Relaxed surfaces of CaLu2O4 (Cmcm)

Miller indices refer to the conventional cell with roughly a = 3.3 Å, b = 10.4 Å, c = 10.8 Å. A slab's termination, or an adsorbate's site, needn't be the most stable one. Unless it was free, the lattice is the bulk crystal's, which may come from another functional.

A (130) slab (10 Ca, 20 Lu and 40 O atoms), relaxed in r2SCAN:
70
Lattice="7.2349 0 0 0 10.7455 0 0 0 26.6908" pbc="T T F"
O 0.217 2.686 7.614
Ca 5.136 2.686 7.891
O 3.196 1.192 8.183
O 3.196 4.18 8.183
Lu 1.032 0.85 8.334
Lu 1.032 4.523 8.334
O 6.114 0.081 8.647
O 6.114 5.292 8.647
Lu 4.028 6.057 8.834
Lu 4.028 10.061 8.834
O 1.813 6.525 9.042
O 1.813 9.594 9.042
O 4.852 8.059 9.194
Ca 7.179 8.059 9.277
Ca 3.036 2.686 10.144
O 5.324 2.686 10.117
O 1.043 1.236 10.457
O 1.043 4.136 10.457
Lu 6.138 0.801 10.713
Lu 6.138 4.572 10.713
O 4.01 5.457 10.931
O 4.01 10.661 10.931
Lu 1.839 6.167 11.184
Lu 1.839 9.951 11.184
O 6.932 6.6 11.429
O 6.932 9.518 11.429
Ca 4.906 8.059 11.642
O 2.622 8.059 11.822
O 3.183 2.686 12.43
Ca 0.896 2.686 12.587
O 6.121 1.21 12.905
O 6.121 4.163 12.905
Lu 3.97 0.803 13.106
Lu 3.97 4.57 13.106
O 1.823 0 13.345
O 1.823 5.373 13.345
Lu 6.91 6.176 13.585
Lu 6.91 9.943 13.585
O 4.759 6.583 13.786
O 4.759 9.535 13.786
Ca 2.749 8.059 14.103
O 0.462 8.059 14.261
O 1.023 2.686 14.869
Ca 5.974 2.686 15.049
O 3.948 1.227 15.262
O 3.948 4.145 15.262
Lu 1.806 0.795 15.507
Lu 1.806 4.578 15.507
O 6.87 0.084 15.76
O 6.87 5.288 15.76
Lu 4.742 6.174 15.977
Lu 4.742 9.945 15.977
O 2.602 6.609 16.234
O 2.602 9.509 16.234
Ca 0.609 8.059 16.547
O 5.556 8.059 16.574
Ca 3.701 2.686 17.414
O 6.027 2.686 17.497
O 1.832 1.152 17.649
O 1.832 4.221 17.649
Lu 6.852 0.684 17.857
Lu 6.852 4.689 17.857
O 4.766 5.454 18.044
O 4.766 10.665 18.044
Lu 2.613 6.222 18.357
Lu 2.613 9.896 18.357
O 0.449 6.565 18.508
O 0.449 9.553 18.508
Ca 5.744 8.059 18.799
O 3.428 8.059 19.076

A (131) slab (10 Ca, 20 Lu and 40 O atoms), relaxed in r2SCAN with the first 27 atoms held:
70
Lattice="7.2349 0 0 2.1649 11.0101 0 0 0 26.8258" pbc="T T F"
O 3.987 4.46 11.452
Lu 1.848 5.182 11.865
O 6.928 5.538 12.182
O 3.206 1.517 12.303
Ca 0.922 1.492 12.415
O 8.282 10.99 12.42
O 3.987 9.703 12.622
Lu 6.126 10.533 12.556
Lu 1.848 8.874 12.689
Ca 4.888 6.904 12.83
O 6.928 8.417 12.825
O 2.604 6.879 12.942
O 6.117 2.859 13.063
Lu 3.962 3.215 13.38
O 1.823 3.937 13.793
Lu 6.918 4.659 14.206
O 4.763 5.015 14.523
O 1.042 0.994 14.644
Ca 5.992 0.969 14.756
O 6.117 10.467 14.762
Lu 3.962 10.01 14.897
Lu 6.918 8.351 15.031
O 1.823 9.181 14.964
Ca 2.723 6.382 15.172
O 4.763 7.894 15.166
O 7.673 6.357 15.284
O 3.952 2.336 15.405
O 7.441 2.577 7.61
O 3.211 1.001 7.812
Ca 5.103 2.513 7.833
Lu 1.066 0.654 7.926
O 7.024 8.072 8.129
Lu 6.168 9.981 8.074
O 8.353 10.706 8.052
Ca 1.887 8.449 8.222
O 3.985 9.5 8.166
O 3.211 3.894 8.469
Lu 1.044 4.218 8.691
O 6.158 4.944 9.253
Lu 4.058 5.549 9.56
O 1.879 6.048 9.765
O 5.352 2.037 9.993
O 1.053 0.551 10.069
Ca 3.073 2.007 10.083
Lu 6.131 0.065 10.229
Ca 6.99 7.226 10.217
O 6.137 10.243 10.254
Lu 4.035 9.381 10.367
O 4.731 7.375 10.537
O 1.887 8.971 10.486
O 1.067 3.384 10.684
Lu 6.158 3.716 11.049
Lu 1.823 2.671 15.683
O 6.896 3.367 16.144
Lu 4.794 4.219 16.578
O 2.629 4.478 16.89
O 3.963 9.926 17.044
Ca 3.814 0.364 17.097
O 6.123 0.457 17.185
O 6.88 8.766 17.202
Lu 9.017 9.412 17.162
Lu 4.748 7.85 17.32
O 2.594 7.433 17.444
O 5.536 5.919 17.567
Ca 7.816 5.876 17.587
O 1.858 1.807 17.693
Lu 6.832 2.338 18.061
O 4.742 2.855 18.325
Lu 2.633 3.412 18.698
O 7.905 3.957 19.059

A (110) slab (8 Ca, 16 Lu and 32 O atoms), relaxed in r2SCAN:
56
Lattice="5.6089 0 0 0 10.7455 0 0 0 27.3838" pbc="T T F"
O 0.398 2.686 7.41
Lu 1.042 0.768 8.066
Lu 1.042 4.604 8.066
O 2 6.458 8.255
O 2 9.66 8.255
Ca 4.036 2.686 8.95
O 4.957 0.363 9.152
O 4.957 5.01 9.152
Ca 0.746 8.059 9.217
O 2.156 1.263 9.793
O 2.156 4.11 9.793
Lu 3.241 6.136 9.934
Lu 3.241 9.983 9.934
O 4.26 8.059 10.172
O 5.002 2.686 10.899
Lu 0.359 0.786 11.124
Lu 0.359 4.587 11.124
O 1.442 6.571 11.263
O 1.442 9.548 11.263
Ca 2.975 2.686 11.961
O 4.186 5.381 12.143
O 4.186 10.737 12.143
Ca 5.339 8.059 12.293
O 1.353 1.214 13.016
O 1.353 4.159 13.016
Lu 2.401 6.172 13.187
Lu 2.401 9.946 13.187
O 3.385 8.059 13.466
O 4.109 2.686 13.918
Lu 5.094 0.8 14.197
Lu 5.094 4.573 14.197
O 0.532 6.587 14.368
O 0.532 9.531 14.368
Ca 2.155 2.686 15.091
O 3.309 0.008 15.241
O 3.309 5.364 15.241
Ca 4.519 8.059 15.423
O 0.443 1.198 16.12
O 0.443 4.175 16.12
Lu 1.527 6.159 16.26
Lu 1.527 9.96 16.26
O 2.492 8.059 16.485
O 3.234 2.686 17.212
Lu 4.254 0.763 17.45
Lu 4.254 4.61 17.45
O 5.339 6.635 17.591
O 5.339 9.483 17.591
Ca 1.14 2.686 18.167
O 2.538 5.736 18.232
O 2.538 10.383 18.232
Ca 3.458 8.059 18.434
O 5.494 1.085 19.129
O 5.494 4.288 19.129
Lu 0.844 6.141 19.318
Lu 0.844 9.977 19.318
O 1.488 8.059 19.974
